Relaxed structures: R-3m CuRhO2(01-12) on P63/mmc MoTe2(0001)

4 cells of CuRhO2(01-12) on 7 of MoTe2(0001), with [2-1-10] along [1-100]; the film is strained by +4.1% and +0.0% in the plane and −2.5% along its normal. The learned potential PET-MAD placed the film on the substrate, for up to three pairs of terminations. DFT then relaxed up to 6 Å on each side of the interface, with the rest of the substrate held and the rest of the film rigid, and the same atoms of each slab alone.

The interface (36 Cu, 28 Mo, 72 O, 36 Rh and 56 Te atoms), relaxed in r2SCAN+rVV10:
228
Lattice="0 6.1415 0 -12.4104 -3.0708 0 0 0 61.44" pbc="T T F"
Te -10.642 -2.047 6.914
Te -8.87 1.024 6.914
Te -5.324 1.024 6.914
Te -1.778 1.024 6.914
Te -7.097 4.094 6.914
Te -3.551 4.094 6.914
Te -0.005 4.094 6.914
Mo -8.872 -1.023 8.703
Mo -5.326 -1.023 8.703
Mo -10.644 2.048 8.703
Mo -7.099 2.048 8.703
Mo -3.553 2.048 8.703
Mo -0.007 2.048 8.703
Mo -1.78 5.119 8.703
Te -10.643 -2.047 10.497
Te -8.87 1.023 10.497
Te -5.325 1.024 10.497
Te -1.779 1.024 10.497
Te -7.098 4.094 10.497
Te -3.552 4.094 10.497
Te -0.006 4.094 10.497
Te -8.865 -1.024 13.975
Te -5.319 -1.024 13.975
Te -10.637 2.047 13.975
Te -7.092 2.047 13.975
Te -3.546 2.047 13.975
Te 0 2.047 13.975
Te -1.773 5.118 13.975
Mo -10.637 -2.047 15.77
Mo -8.865 1.024 15.77
Mo -5.319 1.024 15.77
Mo -1.773 1.024 15.77
Mo -7.092 4.094 15.77
Mo -3.546 4.094 15.77
Mo 0 4.094 15.77
Te -8.865 -1.024 17.566
Te -5.319 -1.024 17.566
Te -10.637 2.047 17.566
Te -7.092 2.047 17.566
Te -3.546 2.047 17.566
Te 0 2.047 17.566
Te -1.773 5.118 17.566
Te -10.637 -2.047 21.095
Te -8.865 1.024 21.095
Te -5.319 1.024 21.095
Te -1.773 1.024 21.095
Te -7.092 4.094 21.095
Te -3.546 4.094 21.095
Te 0 4.094 21.095
Mo -8.865 -1.024 22.89
Mo -5.319 -1.024 22.89
Mo -10.637 2.047 22.89
Mo -7.092 2.047 22.89
Mo -3.546 2.047 22.89
Mo 0 2.047 22.89
Mo -1.773 5.118 22.89
Te -10.637 -2.047 24.685
Te -8.865 1.024 24.685
Te -5.319 1.024 24.685
Te -1.773 1.024 24.685
Te -7.092 4.094 24.685
Te -3.546 4.094 24.685
Te 0 4.094 24.685
Te -10.662 1.992 28.128
Te -12.393 -1.074 28.185
Te -8.853 -1.09 28.151
Te -5.312 -1.04 28.196
Te -3.567 1.993 28.2
Te -1.804 5.07 28.206
Te -7.086 1.988 28.25
Mo -8.959 0.941 29.947
Mo -10.594 -2.145 29.955
Mo -12.396 0.993 29.968
Mo -5.284 0.958 30.049
Mo -1.773 1.003 29.974
Mo -3.592 4.021 29.995
Mo -7.082 4.1 29.983
Te -12.345 -1.071 31.712
Te -7.222 2.01 31.7
Te -1.818 5.078 31.715
Te -8.843 -1.074 31.769
Te -5.313 -1.085 31.818
Te -10.669 1.985 31.802
Te -3.469 2.012 31.852
O -6.833 0.429 34.116
O -0.656 0.477 34.094
O -0.657 3.519 34.118
O -6.832 3.566 34.127
Rh -8.167 -1.075 34.346
Rh -8.056 2 34.343
Rh -1.902 5.067 34.336
Rh -1.973 1.998 34.378
Cu -11.316 -2.612 34.611
Cu -5.101 0.426 34.641
Cu -11.312 0.456 34.606
Cu -5.096 3.561 34.633
O -3.267 0.446 34.832
O -9.465 0.474 34.811
O -9.467 3.519 34.814
O -3.264 3.548 34.834
O -7.786 -1.075 36.348
O -7.812 1.991 36.361
O -1.576 1.993 36.35
O -1.591 5.066 36.363
Cu -12.16 -1.08 36.774
Cu -5.965 -1.074 36.797
Rh -9.081 0.46 36.815
Rh -2.872 0.456 36.823
Cu -12.179 1.995 36.809
Cu -5.98 1.989 36.809
Rh -9.081 3.527 36.816
Rh -2.871 3.532 36.825
O -10.37 -1.078 37.299
O -10.376 1.994 37.301
O -4.171 1.994 37.301
O -4.163 5.064 37.304
O -8.681 0.454 38.825
O -2.476 0.454 38.825
O -8.681 3.525 38.825
O -2.476 3.525 38.825
Rh -9.975 -1.078 39.308
Cu -6.872 0.453 39.303
Cu -0.667 0.453 39.303
Rh -9.975 1.993 39.308
Rh -3.77 1.993 39.308
Cu -6.872 3.523 39.303
Cu -0.667 3.523 39.303
Rh -3.77 5.064 39.308
O -11.27 -2.611 39.791
O -11.27 0.46 39.791
O -5.065 0.46 39.791
O -5.065 3.531 39.791
O -9.505 -1.081 41.3
O -9.505 1.99 41.3
O -3.3 1.99 41.3
O -3.3 5.06 41.3
Rh -10.799 -2.613 41.784
Cu -7.696 -1.083 41.779
Rh -10.799 0.457 41.784
Rh -4.594 0.457 41.784
Cu -7.696 1.988 41.779
Cu -1.491 1.988 41.779
Rh -4.594 3.528 41.784
Cu -1.491 5.059 41.779
O -12.094 -1.076 42.266
O -5.889 -1.075 42.266
O -12.094 1.995 42.266
O -5.889 1.995 42.266
O -10.329 0.454 43.776
O -4.124 0.454 43.776
O -10.329 3.525 43.776
O -4.124 3.525 43.776
Rh -11.623 -1.078 44.259
Rh -5.418 -1.078 44.259
Cu -8.52 0.453 44.254
Cu -2.315 0.453 44.254
Rh -11.623 1.993 44.259
Rh -5.418 1.993 44.259
Cu -8.52 3.523 44.254
Cu -2.315 3.523 44.254
O -6.713 0.46 44.742
O -0.507 0.46 44.742
O -6.713 3.531 44.742
O -0.507 3.531 44.742
O -11.153 -1.081 46.251
O -4.948 -1.081 46.251
O -11.153 1.99 46.251
O -4.948 1.99 46.251
Cu -9.344 -1.083 46.73
Rh -6.242 0.457 46.735
Rh -0.036 0.457 46.735
Cu -9.344 1.988 46.73
Cu -3.139 1.988 46.73
Rh -6.242 3.528 46.735
Rh -0.036 3.528 46.735
Cu -3.139 5.059 46.73
O -7.537 -1.075 47.218
O -7.537 1.995 47.218
O -1.331 1.995 47.218
O -1.331 5.066 47.218
O -11.977 -2.616 48.727
O -11.977 0.454 48.727
O -5.772 0.454 48.727
O -5.772 3.525 48.727
Rh -7.065 -1.078 49.21
Cu -10.168 0.453 49.205
Cu -3.962 0.453 49.205
Rh -7.065 1.993 49.21
Rh -0.86 1.993 49.21
Cu -10.168 3.523 49.205
Cu -3.962 3.523 49.205
Rh -0.86 5.064 49.21
O -8.36 0.46 49.693
O -2.155 0.46 49.693
O -8.36 3.531 49.693
O -2.155 3.531 49.693
O -6.684 -1.079 51.229
O -6.684 1.992 51.229
O -0.479 1.992 51.229
O -0.479 5.063 51.229
Rh -7.976 0.457 51.705
Rh -1.77 0.457 51.705
Rh -7.976 3.528 51.705
Rh -1.77 3.528 51.705
Cu -11.101 -1.079 51.768
Cu -4.896 -1.079 51.768
Cu -11.101 1.991 51.768
Cu -4.896 1.992 51.768
O -9.264 -1.079 52.176
O -9.264 1.992 52.176
O -3.059 1.992 52.176
O -3.059 5.062 52.176
O -7.602 0.454 53.723
O -1.397 0.454 53.723
O -7.602 3.525 53.723
O -1.397 3.525 53.723
Cu -11.961 -2.619 53.968
Cu -11.961 0.452 53.968
Cu -5.756 0.452 53.968
Cu -5.756 3.523 53.968
Rh -8.987 -1.081 54.141
Rh -8.987 1.989 54.141
Rh -2.782 1.99 54.141
Rh -2.782 5.06 54.141
O -10.224 0.455 54.511
O -4.019 0.455 54.511
O -10.224 3.525 54.511
O -4.019 3.525 54.511

The strained slab of R-3m CuRhO2(01-12) alone (36 Cu, 72 O and 36 Rh atoms), relaxed in r2SCAN+rVV10:
144
Lattice="0 6.1415 0 -12.4104 -3.0708 0 0 0 33.6" pbc="T T F"
O -6.859 0.44 6.564
O -0.654 0.44 6.564
O -6.859 3.511 6.564
O -0.654 3.511 6.563
Rh -8.092 -1.095 6.93
Rh -8.092 1.976 6.93
Rh -1.887 1.976 6.93
Rh -1.887 5.046 6.93
Cu -11.326 -2.63 7.112
Cu -11.326 0.441 7.112
Cu -5.121 0.44 7.112
Cu -5.121 3.512 7.112
O -3.272 3.511 7.35
O -9.477 0.44 7.35
O -3.272 0.44 7.35
O -9.477 3.511 7.35
O -7.817 -1.096 8.895
O -7.817 1.975 8.895
O -1.612 1.975 8.895
O -1.612 5.045 8.895
Cu -12.178 -1.096 9.282
Cu -5.973 -1.095 9.282
Cu -12.178 1.974 9.282
Cu -5.973 1.974 9.282
Rh -9.104 0.439 9.355
Rh -2.899 0.439 9.356
Rh -9.104 3.51 9.356
Rh -2.899 3.51 9.355
O -10.392 -1.096 9.837
O -10.392 1.975 9.837
O -4.187 1.975 9.837
O -4.187 5.046 9.837
O -8.714 0.436 11.366
O -2.509 0.436 11.366
O -8.714 3.507 11.366
O -2.509 3.507 11.366
Rh -10.008 -1.096 11.85
Cu -6.905 0.434 11.845
Cu -0.7 0.434 11.845
Rh -10.008 1.975 11.85
Rh -3.803 1.974 11.85
Cu -6.905 3.505 11.845
Cu -0.7 3.505 11.845
Rh -3.803 5.045 11.85
O -11.303 -2.629 12.332
O -11.303 0.442 12.332
O -5.098 0.442 12.332
O -5.098 3.512 12.332
O -9.538 -1.099 13.842
O -9.538 1.971 13.842
O -3.333 1.971 13.842
O -3.333 5.042 13.842
Rh -10.832 -2.632 14.325
Cu -7.729 -1.101 14.32
Rh -10.832 0.439 14.325
Rh -4.627 0.439 14.325
Cu -7.729 1.97 14.32
Cu -1.524 1.97 14.32
Rh -4.627 3.51 14.325
Cu -1.524 5.04 14.32
O -12.127 -1.094 14.808
O -5.922 -1.094 14.808
O -12.127 1.977 14.808
O -5.922 1.977 14.808
O -10.362 0.436 16.317
O -4.157 0.436 16.317
O -10.362 3.507 16.317
O -4.157 3.507 16.317
Rh -11.656 -1.096 16.801
Rh -5.451 -1.096 16.801
Cu -8.553 0.434 16.796
Cu -2.348 0.434 16.796
Rh -11.656 1.975 16.801
Rh -5.451 1.974 16.801
Cu -8.553 3.505 16.796
Cu -2.348 3.505 16.796
O -6.746 0.441 17.284
O -0.54 0.441 17.284
O -6.746 3.512 17.284
O -0.54 3.512 17.284
O -11.186 -1.099 18.793
O -4.981 -1.099 18.793
O -11.186 1.971 18.793
O -4.981 1.971 18.793
Cu -9.377 -1.101 19.271
Rh -6.274 0.439 19.276
Rh -0.069 0.439 19.276
Cu -9.377 1.97 19.271
Cu -3.171 1.97 19.271
Rh -6.274 3.51 19.276
Rh -0.069 3.51 19.276
Cu -3.171 5.04 19.271
O -7.569 -1.094 19.759
O -7.569 1.977 19.759
O -1.364 1.977 19.759
O -1.364 5.048 19.759
O -12.01 -2.635 21.268
O -12.01 0.436 21.268
O -5.804 0.436 21.268
O -5.804 3.507 21.268
Cu -10.2 0.434 21.747
Cu -3.995 0.434 21.747
Cu -10.2 3.505 21.747
Cu -3.995 3.505 21.747
Rh -7.098 -1.096 21.752
Rh -7.098 1.975 21.752
Rh -0.893 1.974 21.752
Rh -0.893 5.045 21.752
O -8.393 0.442 22.235
O -2.188 0.442 22.235
O -8.393 3.512 22.235
O -2.188 3.512 22.235
O -6.717 -1.097 23.77
O -6.717 1.974 23.77
O -0.512 1.974 23.77
O -0.512 5.044 23.77
Rh -8.008 0.439 24.247
Rh -1.803 0.439 24.247
Rh -8.008 3.509 24.247
Rh -1.803 3.51 24.247
Cu -11.134 -1.098 24.31
Cu -4.929 -1.098 24.31
Cu -11.134 1.973 24.31
Cu -4.929 1.973 24.31
O -9.297 -1.098 24.717
O -9.297 1.973 24.717
O -3.091 1.973 24.717
O -3.091 5.044 24.717
O -7.635 0.436 26.264
O -1.43 0.436 26.264
O -7.635 3.507 26.264
O -1.43 3.507 26.264
Cu -11.994 -2.637 26.51
Cu -11.994 0.434 26.51
Cu -5.789 0.434 26.51
Cu -5.789 3.504 26.51
Rh -9.02 -1.099 26.683
Rh -9.02 1.971 26.683
Rh -2.815 1.971 26.683
Rh -2.815 5.042 26.683
O -10.257 0.436 27.053
O -4.051 0.436 27.053
O -10.257 3.507 27.053
O -4.051 3.507 27.053
